Relaxed structures from a DFT study of these cases:
- the reaction Al* + CH3CN(g) → Al(CH3CN)* at a top Al atom (originally bonded to 5 F) on α-AlF3(01-12) at its fivefold site
- the reaction Al(CH3CN)* + 3 F* → Al vacancy + AlF3(CH3CN)(g) at a top Al atom (originally bonded to 5 F) on α-AlF3(01-12) at its fivefold site
- the reaction Al* + 3 F* → Al vacancy + AlF3(g) at a top Al atom (originally bonded to 5 F) on α-AlF3(01-12) at its fivefold site
- the reaction Al* + 3 F* + CH3CN(g) → Al vacancy + AlF3(CH3CN)(g) at a top Al atom (originally bonded to 5 F) on α-AlF3(01-12) at its fivefold site
- the vacancy left by removing a top Al atom (originally bonded to 5 F) and 3 F on α-AlF3(01-12) at its fivefold site
- the etch reaction AlF3(s) + CH3CN(g) → AlF3(CH3CN)(g) of bulk AlF3 (R-3c)
- a top Al atom (originally bonded to 5 F) carrying 1 CH3CN on α-AlF3(01-12) at its fivefold site

They can include metastable forms and reference structures, such as a clean host or a free molecule. Learned potentials proposed many of the starting structures, and made any amorphous part.

A slab (Al48C2F144H3N), relaxed in r2SCAN+rVV10 with the first 56 atoms held:
198
Lattice="13.872 0 0 0.5614 13.8607 0 0 0 30" pbc="T T F"
F 6.68 0.451 6
F 13.616 0.451 6.001
F 3.353 3.916 6
F 10.285 3.914 6.001
F 6.958 7.379 6.001
F 13.898 7.383 6
F 3.633 10.847 6
F 10.57 10.849 6
F 1.965 0.369 7.363
F 8.901 0.369 7.363
F 3.991 1.794 7.396
F 10.927 1.794 7.397
F 5.574 3.834 7.363
F 12.509 3.834 7.362
F 0.663 5.26 7.395
F 7.6 5.259 7.396
F 2.246 7.3 7.363
F 9.181 7.299 7.362
F 4.272 8.725 7.396
F 11.207 8.725 7.395
F 5.854 10.765 7.363
F 12.791 10.765 7.363
F 0.944 12.19 7.396
F 7.88 12.19 7.396
Al 0.153 0.141 7.579
Al 7.089 0.141 7.579
Al 3.762 3.606 7.579
Al 10.697 3.606 7.58
Al 0.434 7.072 7.579
Al 7.37 7.071 7.579
Al 4.042 10.536 7.579
Al 10.978 10.537 7.579
Al 3.605 0.18 7.966
Al 10.541 0.18 7.967
Al 0.277 3.646 7.966
Al 7.214 3.645 7.967
Al 3.886 7.111 7.966
Al 10.822 7.111 7.965
Al 0.559 10.576 7.966
Al 7.494 10.576 7.966
F 6.93 1.913 8.076
F 13.866 1.913 8.076
F 2.002 3.298 8.083
F 8.938 3.297 8.086
F 3.603 5.378 8.076
F 10.539 5.378 8.075
F 5.611 6.763 8.085
F 12.546 6.763 8.082
F 7.211 8.843 8.075
F 14.147 8.843 8.077
F 2.283 10.227 8.084
F 9.219 10.228 8.083
F 3.883 12.308 8.076
F 10.819 12.308 8.077
F 5.891 13.693 8.084
F 12.827 13.693 8.084
F 4.143 3.337 9.418
F 0.814 6.803 9.422
F 7.747 6.808 9.423
F 4.421 10.269 9.423
F 11.357 10.266 9.418
F 1.097 13.728 9.419
F 8.027 13.734 9.423
F 11.059 3.358 9.459
F 3.294 0.604 9.616
F 10.227 0.598 9.616
F 6.919 4.073 9.618
F 13.844 4.071 9.614
F 3.57 7.538 9.614
F 10.509 7.52 9.617
F 7.178 11.001 9.614
F 14.117 10.999 9.615
F 5.458 0.599 10.883
F 12.396 0.586 10.874
F 0.684 2.01 10.869
F 7.605 2.016 10.883
F 2.136 4.065 10.867
F 9.074 4.066 10.946
F 4.276 5.484 10.878
F 11.212 5.475 10.937
F 5.734 7.533 10.874
F 12.675 7.525 10.869
F 0.947 8.944 10.882
F 7.88 8.95 10.88
F 2.41 10.991 10.876
F 9.343 10.996 10.875
F 4.557 12.412 10.882
F 11.494 12.404 10.87
Al 0.276 0.275 11.131
Al 7.212 0.278 11.14
Al 3.883 3.742 11.133
Al 0.55 7.202 11.137
Al 7.487 7.209 11.14
Al 4.161 10.672 11.137
Al 11.096 10.67 11.132
Al 10.827 3.733 11.219
Al 3.745 0.281 11.35
Al 0.425 3.739 11.347
Al 4.023 7.212 11.348
Al 0.696 10.672 11.348
Al 7.631 10.677 11.349
Al 10.681 0.27 11.35
Al 7.354 3.748 11.356
Al 10.959 7.208 11.353
F 3.494 2.043 11.615
F 10.433 2.019 11.626
F 5.595 3.421 11.597
F 12.561 3.394 11.61
F 7.092 5.515 11.613
F 14.046 5.504 11.618
F 2.27 6.888 11.611
F 9.201 6.896 11.617
F 3.773 8.975 11.616
F 10.706 8.977 11.598
F 5.876 10.354 11.613
F 12.815 10.351 11.611
F 7.379 12.44 11.614
F 14.325 12.436 11.615
F 2.554 13.813 11.612
F 9.486 13.806 11.611
F 6.912 0.741 12.88
F 13.836 0.749 12.863
F 3.581 4.206 12.871
F 7.166 7.683 12.875
F 14.116 7.668 12.876
F 3.852 11.139 12.876
F 10.789 11.133 12.87
F 10.587 4.134 12.968
F 4.139 0.007 13.07
F 0.852 3.468 13.061
F 7.689 3.473 13.073
F 4.411 6.941 13.069
F 11.363 6.99 13.063
F 1.091 10.395 13.068
F 8.016 10.402 13.07
F 11.619 13.817 13.067
F 2.125 0.64 14.402
F 4.275 2.14 14.419
F 11.209 2.077 14.367
F 5.718 4.111 14.445
F 12.721 4.116 14.373
F 7.86 5.626 14.422
F 2.395 7.581 14.408
F 9.321 7.61 14.406
F 4.543 9.076 14.419
F 11.496 9.084 14.426
F 6.004 11.032 14.43
F 12.95 11.036 14.407
F 1.242 12.535 14.385
F 8.147 12.538 14.399
Al 0.385 0.41 14.501
Al 7.306 0.416 14.531
F 9.053 0.619 14.49
Al 3.983 3.881 14.519
F 0.958 5.616 14.451
Al 0.652 7.353 14.524
Al 7.585 7.358 14.521
Al 4.262 10.812 14.522
Al 11.203 10.811 14.515
Al 10.969 3.841 14.717
Al 3.883 0.396 14.907
Al 10.836 0.386 14.903
Al 0.561 3.861 14.894
Al 7.49 3.866 14.91
Al 4.155 7.328 14.907
Al 11.088 7.334 14.897
Al 0.838 10.799 14.901
Al 7.774 10.796 14.909
F 9.24 3.53 15.032
F 10.75 5.583 15.045
F 5.677 0.079 15.104
F 12.644 0.061 15.091
F 0.251 2.049 15.13
F 7.155 2.055 15.137
F 2.364 3.542 15.092
F 3.839 5.529 15.121
F 5.954 7.034 15.101
F 12.903 7.027 15.105
F 0.529 9.001 15.137
F 7.448 9.003 15.141
F 2.637 10.488 15.103
F 9.572 10.487 15.086
F 11.081 12.444 15.138
F 4.131 12.457 15.129
F 10.615 0.732 16.528
F 3.571 0.802 16.492
F 0.338 4.219 16.517
F 7.21 4.272 16.503
F 3.851 7.731 16.494
F 10.811 7.75 16.488
F 0.554 11.245 16.481
F 7.505 11.231 16.493
N 11.381 3.522 16.58
C 11.788 3.119 17.57
H 12.127 1.51 18.8
C 12.319 2.585 18.786
H 13.393 2.78 18.808
H 11.84 3.055 19.644

A slab (Al48C2F144H3N), relaxed in r2SCAN+rVV10 with the first 56 atoms held:
198
Lattice="13.872 0 0 0.5614 13.8607 0 0 0 30" pbc="T T F"
F 6.68 0.451 6
F 13.616 0.451 6.001
F 3.353 3.916 6
F 10.285 3.914 6.001
F 6.958 7.379 6.001
F 13.898 7.383 6
F 3.633 10.847 6
F 10.57 10.849 6
F 1.965 0.369 7.363
F 8.901 0.369 7.363
F 3.991 1.794 7.396
F 10.927 1.794 7.397
F 5.574 3.834 7.363
F 12.509 3.834 7.362
F 0.663 5.26 7.395
F 7.6 5.259 7.396
F 2.246 7.3 7.363
F 9.181 7.299 7.362
F 4.272 8.725 7.396
F 11.207 8.725 7.395
F 5.854 10.765 7.363
F 12.791 10.765 7.363
F 0.944 12.19 7.396
F 7.88 12.19 7.396
Al 0.153 0.141 7.579
Al 7.089 0.141 7.579
Al 3.762 3.606 7.579
Al 10.697 3.606 7.58
Al 0.434 7.072 7.579
Al 7.37 7.071 7.579
Al 4.042 10.536 7.579
Al 10.978 10.537 7.579
Al 3.605 0.18 7.966
Al 10.541 0.18 7.967
Al 0.277 3.646 7.966
Al 7.214 3.645 7.967
Al 3.886 7.111 7.966
Al 10.822 7.111 7.965
Al 0.559 10.576 7.966
Al 7.494 10.576 7.966
F 6.93 1.913 8.076
F 13.866 1.913 8.076
F 2.002 3.298 8.083
F 8.938 3.297 8.086
F 3.603 5.378 8.076
F 10.539 5.378 8.075
F 5.611 6.763 8.085
F 12.546 6.763 8.082
F 7.211 8.843 8.075
F 14.147 8.843 8.077
F 2.283 10.227 8.084
F 9.219 10.228 8.083
F 3.883 12.308 8.076
F 10.819 12.308 8.077
F 5.891 13.693 8.084
F 12.827 13.693 8.084
F 4.142 3.338 9.419
F 0.814 6.803 9.421
F 7.747 6.808 9.423
F 4.421 10.27 9.423
F 11.357 10.266 9.418
F 1.097 13.728 9.419
F 8.027 13.734 9.423
F 11.059 3.357 9.458
F 3.294 0.604 9.615
F 10.227 0.598 9.616
F 6.919 4.072 9.618
F 13.845 4.071 9.614
F 3.57 7.538 9.614
F 10.508 7.52 9.616
F 7.178 11 9.614
F 14.116 11 9.615
F 5.459 0.599 10.883
F 12.396 0.586 10.875
F 0.685 2.01 10.871
F 7.605 2.016 10.884
F 2.136 4.066 10.869
F 9.073 4.065 10.947
F 4.276 5.485 10.879
F 11.212 5.475 10.934
F 5.734 7.534 10.874
F 12.674 7.525 10.868
F 0.946 8.944 10.881
F 7.879 8.95 10.881
F 2.409 10.992 10.876
F 9.342 10.996 10.875
F 4.557 12.412 10.882
F 11.493 12.404 10.87
Al 0.276 0.275 11.131
Al 7.212 0.278 11.139
Al 3.883 3.743 11.134
Al 0.55 7.202 11.137
Al 7.486 7.209 11.14
Al 4.161 10.673 11.138
Al 11.096 10.67 11.132
Al 10.828 3.732 11.218
Al 3.745 0.282 11.35
Al 10.681 0.27 11.35
Al 0.425 3.739 11.348
Al 4.022 7.213 11.348
Al 0.695 10.673 11.348
Al 7.63 10.678 11.349
Al 7.353 3.748 11.357
Al 10.958 7.208 11.352
F 3.493 2.044 11.615
F 10.433 2.018 11.626
F 5.594 3.421 11.597
F 12.562 3.394 11.609
F 7.092 5.515 11.613
F 14.046 5.504 11.618
F 2.27 6.889 11.611
F 9.2 6.895 11.616
F 3.773 8.976 11.615
F 10.706 8.977 11.598
F 5.876 10.354 11.614
F 12.814 10.351 11.611
F 7.379 12.44 11.614
F 14.324 12.436 11.616
F 2.554 13.813 11.613
F 9.486 13.806 11.611
F 6.912 0.74 12.88
F 13.837 0.747 12.865
F 3.585 4.209 12.873
F 7.166 7.68 12.875
F 14.115 7.668 12.875
F 3.851 11.141 12.876
F 10.786 11.133 12.87
F 10.589 4.134 12.965
F 4.136 0.006 13.07
F 0.854 3.468 13.062
F 7.683 3.474 13.075
F 4.411 6.943 13.069
F 11.363 6.989 13.062
F 1.09 10.396 13.067
F 8.014 10.403 13.071
F 11.622 13.815 13.066
F 2.124 0.638 14.411
F 4.273 2.142 14.409
F 11.214 2.075 14.365
F 12.722 4.117 14.369
F 0.96 5.616 14.449
F 7.858 5.624 14.431
F 2.394 7.583 14.408
F 9.32 7.608 14.405
F 4.542 9.079 14.416
F 11.493 9.083 14.425
F 6.003 11.035 14.431
F 12.948 11.036 14.405
F 1.239 12.535 14.39
F 8.149 12.537 14.404
Al 0.383 0.41 14.503
Al 7.308 0.414 14.529
F 9.055 0.618 14.481
Al 3.983 3.883 14.522
F 5.719 4.11 14.466
Al 0.651 7.352 14.523
Al 7.584 7.357 14.521
Al 4.26 10.815 14.523
Al 11.201 10.81 14.515
Al 10.973 3.839 14.711
Al 3.886 0.4 14.906
Al 10.836 0.385 14.901
Al 0.561 3.861 14.896
Al 7.495 3.862 14.915
Al 4.154 7.332 14.906
Al 11.087 7.332 14.895
Al 0.835 10.797 14.901
Al 7.771 10.795 14.91
F 9.245 3.524 15.022
F 10.75 5.581 15.041
F 5.679 0.079 15.101
F 12.643 0.061 15.094
F 0.25 2.05 15.13
F 7.158 2.052 15.139
F 2.364 3.544 15.097
F 3.837 5.534 15.122
F 5.952 7.035 15.1
F 12.902 7.027 15.103
F 0.527 8.999 15.135
F 7.447 9.001 15.139
F 2.635 10.489 15.102
F 9.571 10.487 15.089
F 11.08 12.444 15.137
F 4.13 12.461 15.132
F 10.607 0.732 16.525
F 3.587 0.817 16.491
F 0.327 4.226 16.515
F 7.239 4.258 16.515
F 3.855 7.743 16.492
F 10.809 7.747 16.487
F 0.544 11.234 16.482
F 7.497 11.222 16.496
N 11.368 3.524 16.578
C 11.695 3.13 17.601
H 12.118 1.523 18.803
C 12.12 2.612 18.864
H 13.125 2.979 19.077
H 11.431 2.933 19.646
